Relaxed surfaces of Rh18Zn11B8 (P4/mbm)

Miller indices refer to the conventional cell with roughly a = 17.7 Å, c = 2.9 Å. A slab's termination, or an adsorbate's site, needn't be the most stable one. Unless it was free, the lattice is the bulk crystal's, which may come from another functional.

A (110) slab with H added as an adsorbate (32 B, 1 H, 72 Rh and 44 Zn atoms), relaxed in r2SCAN with the first 104 atoms held:
149
Lattice="5.7155 0 0 0 25.0242 0 0 0 26.5708" pbc="T T F"
Zn 1.429 6.256 6.526
Zn 4.287 6.256 6.526
Zn 1.429 18.768 6.977
Zn 4.287 18.768 6.977
Rh 0 4.196 7.075
Rh 2.858 4.196 7.075
Rh 0 8.316 7.075
Rh 2.858 8.316 7.075
Rh 0 13.012 7.079
Rh 2.858 13.012 7.079
Rh 0 24.524 7.079
Rh 2.858 24.524 7.079
Zn 1.429 15.272 7.154
Zn 4.287 15.272 7.154
Zn 1.429 22.265 7.154
Zn 4.287 22.265 7.154
Zn 1.429 1.995 7.767
Zn 4.287 1.995 7.767
Zn 1.429 10.517 7.767
Zn 4.287 10.517 7.767
Rh 0 17.204 8.411
Rh 2.858 17.204 8.411
Rh 0 20.332 8.411
Rh 2.858 20.332 8.411
B 1.429 4.655 8.553
B 4.287 4.655 8.553
B 1.429 7.858 8.553
B 4.287 7.858 8.553
B 1.429 13.002 8.56
B 4.287 13.002 8.56
B 1.429 24.535 8.56
B 4.287 24.535 8.56
Rh 0 6.256 9.234
Rh 2.858 6.256 9.234
Rh 0 14.607 9.343
Rh 2.858 14.607 9.343
Rh 0 22.929 9.343
Rh 2.858 22.929 9.343
Rh 0 0.653 9.624
Rh 2.858 0.653 9.624
Rh 0 11.859 9.624
Rh 2.858 11.859 9.624
Rh 0 3.478 9.652
Rh 2.858 3.478 9.652
Rh 0 9.034 9.652
Rh 2.858 9.034 9.652
B 1.429 16.211 9.665
B 4.287 16.211 9.665
B 1.429 21.325 9.665
B 4.287 21.325 9.665
Zn 1.429 18.768 9.974
Zn 4.287 18.768 9.974
Zn 1.429 2.044 11.242
Zn 4.287 2.044 11.242
Zn 1.429 4.989 11.242
Zn 4.287 4.989 11.242
Zn 1.429 7.523 11.242
Zn 4.287 7.523 11.242
Zn 1.429 10.468 11.242
Zn 4.287 10.468 11.242
Zn 1.429 13.447 11.242
Zn 4.287 13.447 11.242
Rh 0 16.761 11.242
Rh 2.858 16.761 11.242
Rh 0 20.776 11.242
Rh 2.858 20.776 11.242
Zn 1.429 24.09 11.242
Zn 4.287 24.09 11.242
Zn 1.429 18.768 12.509
Zn 4.287 18.768 12.509
Rh 0 3.478 12.831
Rh 2.858 3.478 12.831
Rh 0 9.034 12.831
Rh 2.858 9.034 12.831
B 1.429 16.211 12.818
B 4.287 16.211 12.818
B 1.429 21.325 12.818
B 4.287 21.325 12.818
Rh 0 0.653 12.859
Rh 2.858 0.653 12.859
Rh 0 11.859 12.859
Rh 2.858 11.859 12.859
Rh 0 14.607 13.14
Rh 2.858 14.607 13.14
Rh 0 22.929 13.14
Rh 2.858 22.929 13.14
Rh 0 6.256 13.249
Rh 2.858 6.256 13.249
B 1.429 4.679 13.798
B 4.287 4.679 13.798
B 1.429 7.833 13.798
B 4.287 7.833 13.798
B 1.429 13.058 13.863
B 4.287 13.058 13.863
B 1.429 24.478 13.863
B 4.287 24.478 13.863
Rh 0 17.178 14.019
Rh 2.858 17.178 14.019
Rh 0 20.358 14.019
Rh 2.858 20.358 14.019
Zn 1.429 1.948 14.75
Zn 4.287 1.948 14.75
Zn 1.429 10.564 14.75
Zn 4.287 10.564 14.75
Rh 2.852 4.327 15.335
Rh 2.852 8.185 15.335
Rh 0.009 4.327 15.358
Rh 0.009 8.185 15.358
Rh 2.857 12.832 15.41
Rh 5.715 12.848 15.404
Zn 1.428 15.273 15.393
Zn 4.288 15.275 15.393
Zn 1.428 22.263 15.393
Zn 4.288 22.261 15.393
Rh 2.857 24.705 15.41
Rh 5.715 24.689 15.404
Zn 1.43 18.768 15.476
Zn 4.287 18.768 15.476
Zn 1.441 6.256 16.324
Zn 4.284 6.256 16.38
Rh 0.001 17.236 16.909
Rh 2.859 17.239 16.916
Rh 0.001 20.3 16.909
Rh 2.859 20.297 16.916
Rh 0.006 2.104 16.965
Rh 2.866 2.145 16.966
Rh 0.006 10.408 16.965
Rh 2.866 10.367 16.966
B 1.406 3.617 17.167
B 1.406 8.895 17.167
Rh 0.002 14.552 17.53
Rh 2.858 14.554 17.522
Rh 0.002 22.984 17.53
Rh 2.858 22.982 17.522
B 4.321 3.456 17.59
B 4.321 9.056 17.59
B 1.43 15.993 17.626
B 4.288 15.992 17.625
B 1.43 21.543 17.626
B 4.288 21.545 17.625
Zn 1.439 0.121 17.685
Zn 4.282 0.114 17.685
Zn 1.439 12.391 17.685
Zn 4.282 12.398 17.685
Rh 0.013 4.832 18.017
Rh 2.86 4.796 18.02
Rh 0.013 7.68 18.017
Rh 2.86 7.716 18.02
H 2.873 6.256 19.003

A (110) slab with H added as an adsorbate (32 B, 1 H, 72 Rh and 44 Zn atoms), relaxed in r2SCAN with the first 104 atoms held:
149
Lattice="5.7155 0 0 0 25.0242 0 0 0 26.5708" pbc="T T F"
Zn 1.429 6.256 6.526
Zn 4.287 6.256 6.526
Zn 1.429 18.768 6.977
Zn 4.287 18.768 6.977
Rh 0 4.196 7.075
Rh 2.858 4.196 7.075
Rh 0 8.316 7.075
Rh 2.858 8.316 7.075
Rh 0 13.012 7.079
Rh 2.858 13.012 7.079
Rh 0 24.524 7.079
Rh 2.858 24.524 7.079
Zn 1.429 15.272 7.154
Zn 4.287 15.272 7.154
Zn 1.429 22.265 7.154
Zn 4.287 22.265 7.154
Zn 1.429 1.995 7.767
Zn 4.287 1.995 7.767
Zn 1.429 10.517 7.767
Zn 4.287 10.517 7.767
Rh 0 17.204 8.411
Rh 2.858 17.204 8.411
Rh 0 20.332 8.411
Rh 2.858 20.332 8.411
B 1.429 4.655 8.553
B 4.287 4.655 8.553
B 1.429 7.858 8.553
B 4.287 7.858 8.553
B 1.429 13.002 8.56
B 4.287 13.002 8.56
B 1.429 24.535 8.56
B 4.287 24.535 8.56
Rh 0 6.256 9.234
Rh 2.858 6.256 9.234
Rh 0 14.607 9.343
Rh 2.858 14.607 9.343
Rh 0 22.929 9.343
Rh 2.858 22.929 9.343
Rh 0 0.653 9.624
Rh 2.858 0.653 9.624
Rh 0 11.859 9.624
Rh 2.858 11.859 9.624
Rh 0 3.478 9.652
Rh 2.858 3.478 9.652
Rh 0 9.034 9.652
Rh 2.858 9.034 9.652
B 1.429 16.211 9.665
B 4.287 16.211 9.665
B 1.429 21.325 9.665
B 4.287 21.325 9.665
Zn 1.429 18.768 9.974
Zn 4.287 18.768 9.974
Zn 1.429 2.044 11.242
Zn 4.287 2.044 11.242
Zn 1.429 4.989 11.242
Zn 4.287 4.989 11.242
Zn 1.429 7.523 11.242
Zn 4.287 7.523 11.242
Zn 1.429 10.468 11.242
Zn 4.287 10.468 11.242
Zn 1.429 13.447 11.242
Zn 4.287 13.447 11.242
Rh 0 16.761 11.242
Rh 2.858 16.761 11.242
Rh 0 20.776 11.242
Rh 2.858 20.776 11.242
Zn 1.429 24.09 11.242
Zn 4.287 24.09 11.242
Zn 1.429 18.768 12.509
Zn 4.287 18.768 12.509
Rh 0 3.478 12.831
Rh 2.858 3.478 12.831
Rh 0 9.034 12.831
Rh 2.858 9.034 12.831
B 1.429 16.211 12.818
B 4.287 16.211 12.818
B 1.429 21.325 12.818
B 4.287 21.325 12.818
Rh 0 0.653 12.859
Rh 2.858 0.653 12.859
Rh 0 11.859 12.859
Rh 2.858 11.859 12.859
Rh 0 14.607 13.14
Rh 2.858 14.607 13.14
Rh 0 22.929 13.14
Rh 2.858 22.929 13.14
Rh 0 6.256 13.249
Rh 2.858 6.256 13.249
B 1.429 4.679 13.798
B 4.287 4.679 13.798
B 1.429 7.833 13.798
B 4.287 7.833 13.798
B 1.429 13.058 13.863
B 4.287 13.058 13.863
B 1.429 24.478 13.863
B 4.287 24.478 13.863
Rh 0 17.178 14.019
Rh 2.858 17.178 14.019
Rh 0 20.358 14.019
Rh 2.858 20.358 14.019
Zn 1.429 1.948 14.75
Zn 4.287 1.948 14.75
Zn 1.429 10.564 14.75
Zn 4.287 10.564 14.75
Rh 0.002 4.317 15.348
Rh 2.856 4.317 15.348
Rh 0.002 8.195 15.348
Rh 2.856 8.195 15.348
Rh 0.001 12.839 15.407
Rh 2.857 12.839 15.407
Zn 1.429 15.273 15.392
Zn 4.287 15.272 15.393
Zn 1.429 22.264 15.392
Zn 4.287 22.264 15.393
Rh 0.001 24.697 15.407
Rh 2.857 24.697 15.407
Zn 1.429 18.768 15.477
Zn 4.287 18.768 15.475
Zn 1.429 6.256 16.219
Zn 4.287 6.256 16.367
Rh 2.859 17.239 16.915
Rh 5.715 17.239 16.915
Rh 2.859 20.297 16.915
Rh 5.715 20.297 16.915
Rh 2.862 2.131 16.97
Rh 5.711 2.131 16.97
Rh 2.862 10.381 16.97
Rh 5.711 10.381 16.97
B 1.429 3.618 17.157
B 1.429 8.894 17.156
B 4.287 3.504 17.533
B 4.287 9.009 17.535
Rh 0.001 14.553 17.527
Rh 2.857 14.553 17.527
Rh 0.001 22.984 17.527
Rh 2.857 22.984 17.527
B 1.429 15.994 17.624
B 4.287 15.99 17.626
B 1.429 21.543 17.623
B 4.287 21.546 17.626
Zn 1.429 0.126 17.683
Zn 4.287 0.114 17.684
Zn 1.429 12.386 17.683
Zn 4.287 12.398 17.684
Rh 0.029 4.848 18.012
Rh 2.829 4.848 18.012
Rh 0.029 7.664 18.012
Rh 2.828 7.664 18.012
H 1.429 6.256 18.554

A (110) slab with H added as an adsorbate (32 B, 1 H, 72 Rh and 44 Zn atoms), relaxed in r2SCAN with the first 114 atoms held:
149
Lattice="5.7155 0 0 0 25.0242 0 0 0 26.5708" pbc="T T F"
Rh 0 4.837 6.084
Rh 2.858 4.837 6.084
Rh 0 7.675 6.084
Rh 2.858 7.675 6.084
Zn 1.429 0.097 6.4
Zn 4.287 0.097 6.4
Zn 1.429 12.415 6.4
Zn 4.287 12.415 6.4
B 1.429 16.02 6.456
B 4.287 16.02 6.456
B 1.429 21.516 6.456
B 4.287 21.516 6.456
Rh 0 14.58 6.56
Rh 2.858 14.58 6.56
Rh 0 22.956 6.56
Rh 2.858 22.956 6.56
B 1.429 3.531 6.665
B 4.287 3.531 6.665
B 1.429 8.981 6.665
B 4.287 8.981 6.665
Rh 0 2.112 7.107
Rh 2.858 2.112 7.107
Rh 0 10.401 7.107
Rh 2.858 10.401 7.107
Rh 0 17.288 7.119
Rh 2.858 17.288 7.119
Rh 0 20.249 7.119
Rh 2.858 20.249 7.119
Zn 1.429 6.256 7.75
Zn 4.287 6.256 7.75
Zn 1.429 18.768 8.611
Zn 4.287 18.768 8.611
Rh 0 4.316 8.726
Rh 2.858 4.316 8.726
Rh 0 8.196 8.726
Rh 2.858 8.196 8.726
Rh 0 12.847 8.665
Rh 2.858 12.847 8.665
Zn 1.429 15.289 8.685
Zn 4.287 15.289 8.685
Zn 1.429 22.248 8.685
Zn 4.287 22.248 8.685
Rh 0 24.69 8.665
Rh 2.858 24.69 8.665
Zn 1.429 1.948 9.321
Zn 4.287 1.948 9.321
Zn 1.429 10.564 9.321
Zn 4.287 10.564 9.321
Rh 0 17.178 10.051
Rh 2.858 17.178 10.051
Rh 0 20.358 10.051
Rh 2.858 20.358 10.051
B 1.429 13.058 10.208
B 4.287 13.058 10.208
B 1.429 24.478 10.208
B 4.287 24.478 10.208
B 1.429 4.679 10.272
B 4.287 4.679 10.272
B 1.429 7.833 10.272
B 4.287 7.833 10.272
Rh 0 6.256 10.822
Rh 2.858 6.256 10.822
Rh 0 14.607 10.931
Rh 2.858 14.607 10.931
Rh 0 22.929 10.931
Rh 2.858 22.929 10.931
Rh 0 0.653 11.212
Rh 2.858 0.653 11.212
Rh 0 3.478 11.239
Rh 2.858 3.478 11.239
Rh 0 9.034 11.239
Rh 2.858 9.034 11.239
Rh 0 11.859 11.212
Rh 2.858 11.859 11.212
B 1.429 16.211 11.253
B 4.287 16.211 11.253
B 1.429 21.325 11.253
B 4.287 21.325 11.253
Zn 1.429 18.768 11.562
Zn 4.287 18.768 11.562
Zn 1.429 2.044 12.829
Zn 4.287 2.044 12.829
Zn 1.429 4.989 12.829
Zn 4.287 4.989 12.829
Zn 1.429 7.523 12.829
Zn 4.287 7.523 12.829
Zn 1.429 10.468 12.829
Zn 4.287 10.468 12.829
Zn 1.429 13.447 12.829
Zn 4.287 13.447 12.829
Rh 0 16.761 12.829
Rh 2.858 16.761 12.829
Rh 0 20.776 12.829
Rh 2.858 20.776 12.829
Zn 1.429 24.09 12.829
Zn 4.287 24.09 12.829
Zn 1.429 18.768 14.096
Zn 4.287 18.768 14.096
Rh 0 0.653 14.447
Rh 2.858 0.653 14.447
Rh 0 3.478 14.419
Rh 2.858 3.478 14.419
Rh 0 9.034 14.419
Rh 2.858 9.034 14.419
Rh 0 11.859 14.447
Rh 2.858 11.859 14.447
B 1.429 16.211 14.406
B 4.287 16.211 14.406
B 1.429 21.325 14.406
B 4.287 21.325 14.406
Rh 0 14.607 14.728
Rh 2.858 14.607 14.728
Rh 0 22.929 14.728
Rh 2.858 22.929 14.728
Rh 2.858 6.255 14.835
Rh 0 6.255 14.851
B 1.465 4.67 15.511
B 4.252 4.669 15.515
B 1.42 7.852 15.534
B 4.295 7.853 15.534
B 1.428 12.989 15.519
B 4.287 12.989 15.519
B 1.427 24.55 15.522
B 4.288 24.55 15.522
Rh 0 17.205 15.659
Rh 2.858 17.204 15.659
Rh 0 20.329 15.657
Rh 2.858 20.329 15.658
Zn 1.419 2.05 16.277
Zn 4.297 2.051 16.278
Zn 1.437 10.485 16.289
Zn 4.278 10.485 16.29
Zn 1.429 15.29 16.922
Zn 4.286 15.29 16.922
Zn 1.43 22.232 16.922
Zn 4.286 22.232 16.922
Rh 2.857 4.221 17.012
Rh 0.006 4.25 16.992
Rh 0 8.316 17.007
Rh 2.859 8.273 17.005
Rh 0 13.029 16.996
Rh 2.858 13.03 16.995
Rh 0 24.476 16.998
Rh 2.858 24.496 16.997
Zn 1.429 18.768 17.096
Zn 4.286 18.768 17.096
Zn 1.418 6.256 17.655
Zn 4.298 6.253 17.652
H 0.039 4.02 18.575

A (110) slab with S added as an adsorbate (32 B, 72 Rh, 1 S and 44 Zn atoms), relaxed in r2SCAN with the first 104 atoms held:
149
Lattice="5.7155 0 0 0 25.0242 0 0 0 26.5708" pbc="T T F"
Zn 1.429 6.256 6.526
Zn 4.287 6.256 6.526
Zn 1.429 18.768 6.977
Zn 4.287 18.768 6.977
Rh 0 4.196 7.075
Rh 2.858 4.196 7.075
Rh 0 8.316 7.075
Rh 2.858 8.316 7.075
Rh 0 13.012 7.079
Rh 2.858 13.012 7.079
Rh 0 24.524 7.079
Rh 2.858 24.524 7.079
Zn 1.429 15.272 7.154
Zn 4.287 15.272 7.154
Zn 1.429 22.265 7.154
Zn 4.287 22.265 7.154
Zn 1.429 1.995 7.767
Zn 4.287 1.995 7.767
Zn 1.429 10.517 7.767
Zn 4.287 10.517 7.767
Rh 0 17.204 8.411
Rh 2.858 17.204 8.411
Rh 0 20.332 8.411
Rh 2.858 20.332 8.411
B 1.429 4.655 8.553
B 4.287 4.655 8.553
B 1.429 7.858 8.553
B 4.287 7.858 8.553
B 1.429 13.002 8.56
B 4.287 13.002 8.56
B 1.429 24.535 8.56
B 4.287 24.535 8.56
Rh 0 6.256 9.234
Rh 2.858 6.256 9.234
Rh 0 14.607 9.343
Rh 2.858 14.607 9.343
Rh 0 22.929 9.343
Rh 2.858 22.929 9.343
Rh 0 0.653 9.624
Rh 2.858 0.653 9.624
Rh 0 11.859 9.624
Rh 2.858 11.859 9.624
Rh 0 3.478 9.652
Rh 2.858 3.478 9.652
Rh 0 9.034 9.652
Rh 2.858 9.034 9.652
B 1.429 16.211 9.665
B 4.287 16.211 9.665
B 1.429 21.325 9.665
B 4.287 21.325 9.665
Zn 1.429 18.768 9.974
Zn 4.287 18.768 9.974
Zn 1.429 2.044 11.242
Zn 4.287 2.044 11.242
Zn 1.429 4.989 11.242
Zn 4.287 4.989 11.242
Zn 1.429 7.523 11.242
Zn 4.287 7.523 11.242
Zn 1.429 10.468 11.242
Zn 4.287 10.468 11.242
Zn 1.429 13.447 11.242
Zn 4.287 13.447 11.242
Rh 0 16.761 11.242
Rh 2.858 16.761 11.242
Rh 0 20.776 11.242
Rh 2.858 20.776 11.242
Zn 1.429 24.09 11.242
Zn 4.287 24.09 11.242
Zn 1.429 18.768 12.509
Zn 4.287 18.768 12.509
Rh 0 3.478 12.831
Rh 2.858 3.478 12.831
Rh 0 9.034 12.831
Rh 2.858 9.034 12.831
B 1.429 16.211 12.818
B 4.287 16.211 12.818
B 1.429 21.325 12.818
B 4.287 21.325 12.818
Rh 0 0.653 12.859
Rh 2.858 0.653 12.859
Rh 0 11.859 12.859
Rh 2.858 11.859 12.859
Rh 0 14.607 13.14
Rh 2.858 14.607 13.14
Rh 0 22.929 13.14
Rh 2.858 22.929 13.14
Rh 0 6.256 13.249
Rh 2.858 6.256 13.249
B 1.429 4.679 13.798
B 4.287 4.679 13.798
B 1.429 7.833 13.798
B 4.287 7.833 13.798
B 1.429 13.058 13.863
B 4.287 13.058 13.863
B 1.429 24.478 13.863
B 4.287 24.478 13.863
Rh 0 17.178 14.019
Rh 2.858 17.178 14.019
Rh 0 20.358 14.019
Rh 2.858 20.358 14.019
Zn 1.429 1.948 14.75
Zn 4.287 1.948 14.75
Zn 1.429 10.564 14.75
Zn 4.287 10.564 14.75
Rh 0 4.33 15.355
Rh 2.858 4.33 15.355
Rh 0 8.182 15.355
Rh 2.858 8.182 15.355
Rh 0 12.831 15.409
Rh 2.858 12.831 15.409
Zn 1.429 15.272 15.391
Zn 4.287 15.275 15.392
Zn 1.429 22.264 15.391
Zn 4.287 22.262 15.392
Rh 0 24.705 15.409
Rh 2.858 24.705 15.409
Zn 1.429 18.768 15.473
Zn 4.287 18.768 15.472
Zn 1.429 6.256 16.212
Zn 4.287 6.256 16.489
Rh 0 17.244 16.915
Rh 2.859 17.244 16.915
Rh 0 20.292 16.915
Rh 2.859 20.292 16.915
Rh 2.863 2.125 16.974
Rh 5.711 2.125 16.974
B 1.429 3.638 17.042
B 1.429 8.874 17.041
Rh 2.862 10.387 16.975
Rh 5.711 10.387 16.975
Rh 0.002 14.557 17.52
Rh 2.857 14.557 17.52
Rh 0.002 22.979 17.52
Rh 2.857 22.979 17.52
B 4.287 3.423 17.631
B 4.287 9.09 17.633
B 1.429 15.998 17.624
B 4.287 15.993 17.623
B 1.429 21.538 17.624
B 4.287 21.543 17.622
Zn 1.429 0.122 17.689
Zn 4.287 0.108 17.689
Zn 1.429 12.39 17.689
Zn 4.287 12.404 17.689
Rh 0.051 4.791 18.071
Rh 2.807 4.791 18.071
Rh 0.051 7.721 18.071
Rh 2.807 7.721 18.071
S 1.429 6.256 19.334

A (110) slab (32 B, 72 Rh and 44 Zn atoms), relaxed in r2SCAN with the first 104 atoms held:
148
Lattice="5.7155 0 0 0 25.0242 0 0 0 26.5708" pbc="T T F"
Zn 1.429 6.256 6.526
Zn 4.287 6.256 6.526
Zn 1.429 18.768 6.977
Zn 4.287 18.768 6.977
Rh 0 4.196 7.075
Rh 2.858 4.196 7.075
Rh 0 8.316 7.075
Rh 2.858 8.316 7.075
Rh 0 13.012 7.079
Rh 2.858 13.012 7.079
Rh 0 24.524 7.079
Rh 2.858 24.524 7.079
Zn 1.429 15.272 7.154
Zn 4.287 15.272 7.154
Zn 1.429 22.265 7.154
Zn 4.287 22.265 7.154
Zn 1.429 1.995 7.767
Zn 4.287 1.995 7.767
Zn 1.429 10.517 7.767
Zn 4.287 10.517 7.767
Rh 0 17.204 8.411
Rh 2.858 17.204 8.411
Rh 0 20.332 8.411
Rh 2.858 20.332 8.411
B 1.429 4.655 8.553
B 4.287 4.655 8.553
B 1.429 7.858 8.553
B 4.287 7.858 8.553
B 1.429 13.002 8.56
B 4.287 13.002 8.56
B 1.429 24.535 8.56
B 4.287 24.535 8.56
Rh 0 6.256 9.234
Rh 2.858 6.256 9.234
Rh 0 14.607 9.343
Rh 2.858 14.607 9.343
Rh 0 22.929 9.343
Rh 2.858 22.929 9.343
Rh 0 0.653 9.624
Rh 2.858 0.653 9.624
Rh 0 11.859 9.624
Rh 2.858 11.859 9.624
Rh 0 3.478 9.652
Rh 2.858 3.478 9.652
Rh 0 9.034 9.652
Rh 2.858 9.034 9.652
B 1.429 16.211 9.665
B 4.287 16.211 9.665
B 1.429 21.325 9.665
B 4.287 21.325 9.665
Zn 1.429 18.768 9.974
Zn 4.287 18.768 9.974
Zn 1.429 2.044 11.242
Zn 4.287 2.044 11.242
Zn 1.429 4.989 11.242
Zn 4.287 4.989 11.242
Zn 1.429 7.523 11.242
Zn 4.287 7.523 11.242
Zn 1.429 10.468 11.242
Zn 4.287 10.468 11.242
Zn 1.429 13.447 11.242
Zn 4.287 13.447 11.242
Rh 0 16.761 11.242
Rh 2.858 16.761 11.242
Rh 0 20.776 11.242
Rh 2.858 20.776 11.242
Zn 1.429 24.09 11.242
Zn 4.287 24.09 11.242
Zn 1.429 18.768 12.509
Zn 4.287 18.768 12.509
Rh 0 3.478 12.831
Rh 2.858 3.478 12.831
Rh 0 9.034 12.831
Rh 2.858 9.034 12.831
B 1.429 16.211 12.818
B 4.287 16.211 12.818
B 1.429 21.325 12.818
B 4.287 21.325 12.818
Rh 0 0.653 12.859
Rh 2.858 0.653 12.859
Rh 0 11.859 12.859
Rh 2.858 11.859 12.859
Rh 0 14.607 13.14
Rh 2.858 14.607 13.14
Rh 0 22.929 13.14
Rh 2.858 22.929 13.14
Rh 0 6.256 13.249
Rh 2.858 6.256 13.249
B 1.429 4.679 13.798
B 4.287 4.679 13.798
B 1.429 7.833 13.798
B 4.287 7.833 13.798
B 1.429 13.058 13.863
B 4.287 13.058 13.863
B 1.429 24.478 13.863
B 4.287 24.478 13.863
Rh 0 17.178 14.019
Rh 2.858 17.178 14.019
Rh 0 20.358 14.019
Rh 2.858 20.358 14.019
Zn 1.429 1.948 14.75
Zn 4.287 1.948 14.75
Zn 1.429 10.564 14.75
Zn 4.287 10.564 14.75
Rh 0.006 4.314 15.345
Rh 2.852 4.314 15.345
Rh 0.006 8.198 15.345
Rh 2.852 8.198 15.345
Rh 0 12.845 15.405
Rh 2.858 12.845 15.405
Zn 1.429 15.273 15.394
Zn 4.287 15.275 15.394
Zn 1.429 22.263 15.394
Zn 4.287 22.262 15.394
Rh 0 24.691 15.405
Rh 2.858 24.691 15.405
Zn 1.429 18.768 15.474
Zn 4.287 18.768 15.473
Zn 1.429 6.256 16.274
Zn 4.287 6.256 16.331
Rh 0 17.243 16.915
Rh 2.859 17.242 16.915
Rh 0 20.294 16.915
Rh 2.858 20.294 16.915
Rh 2.862 2.116 16.97
Rh 5.712 2.116 16.971
Rh 2.861 10.396 16.971
Rh 5.712 10.396 16.971
B 1.429 3.605 17.182
B 1.429 8.906 17.181
Rh 0.002 14.558 17.529
Rh 2.857 14.558 17.529
Rh 0.002 22.978 17.529
Rh 2.857 22.978 17.529
B 4.287 3.47 17.568
B 4.287 9.043 17.57
B 1.429 15.998 17.627
B 4.287 15.996 17.626
B 1.429 21.538 17.627
B 4.287 21.54 17.625
Zn 1.429 0.116 17.685
Zn 4.287 0.107 17.688
Zn 1.429 12.396 17.686
Zn 4.287 12.405 17.688
Rh 0.008 4.841 17.98
Rh 2.85 4.841 17.98
Rh 0.008 7.671 17.981
Rh 2.85 7.671 17.98
